Relaxed point defects in Ba2Cu2HfSe5 (C2/m)

Each is one defect in a periodic cell, named by the atoms that it adds and removes. Nearby atoms may have rearranged, and its site needn't be the most stable one. Unless it was free, the lattice is the bulk crystal's, which may come from another functional.

One Se vacancy (Ba12Cu12Hf6Se29), relaxed in r2SCANh:
59
Lattice="2.8837 6.1764 8.6396 -5.7674 0 -17.2791 -14.1192 0 0.0422" pbc="T T T"
Hf -5.781 0.009 -17.215
Ba -9.486 0.002 -14.655
Se -5.165 0.105 -14.6
Cu -6.972 2.058 -13.854
Se -14.915 0.01 -12.927
Cu -8.739 2.058 -12.042
Se -10.547 0.105 -11.297
Se -10.547 4.011 -11.297
Ba -6.225 0.002 -11.242
Se -17.771 2.058 -11.151
Ba -13.209 2.058 -11.22
Ba -6.225 4.114 -11.242
Cu -16.507 4.157 -11.06
Se -8.159 2.058 -9.272
Se -15.21 4.162 -9.007
Hf -9.93 0.009 -8.682
Hf -9.93 4.107 -8.682
Hf -2.891 2.058 -8.622
Se -4.684 0.02 -8.194
Se -11.724 2.058 -8.215
Se -4.684 4.097 -8.194
Se -11.737 6.131 -8.208
Cu -10.436 2.058 -6.151
Ba -6.572 2.058 -6.166
Cu -10.44 6.135 -6.155
Se -9.11 0.019 -6.13
Se -2.083 2.058 -6.08
Se -9.11 4.098 -6.13
Cu -3.368 4.125 -6.145
Ba -13.744 4.146 -5.974
Se -4.972 0.043 -4.309
Se -12.032 2.058 -4.288
Se -4.972 4.073 -4.309
Ba -10.319 4.146 -2.601
Se -0.834 0.019 -2.487
Se -7.862 2.058 -2.537
Ba -3.372 2.058 -2.452
Cu -6.576 4.125 -2.473
Se -0.834 4.098 -2.487
Cu -13.627 2.058 -2.424
Cu -13.624 6.135 -2.42
Se -5.26 0.02 -0.424
Se -12.34 2.058 -0.361
Se -5.26 4.097 -0.424
Se -12.327 6.131 -0.368
Hf -7.053 2.058 0.004
Hf -0.014 4.107 0.064
Se -8.853 4.162 0.432
Se -1.785 2.058 0.654
Cu -7.556 4.157 2.484
Cu -0.485 6.167 2.494
Ba -10.855 2.058 2.644
Se -6.292 2.058 2.575
Ba -3.719 4.114 2.624
Se 0.603 4.011 2.679
Ba -10.86 6.147 2.665
Se -9.148 4.106 4.352
Ba -7.436 6.147 6.038
Cu -3.692 6.167 6.167
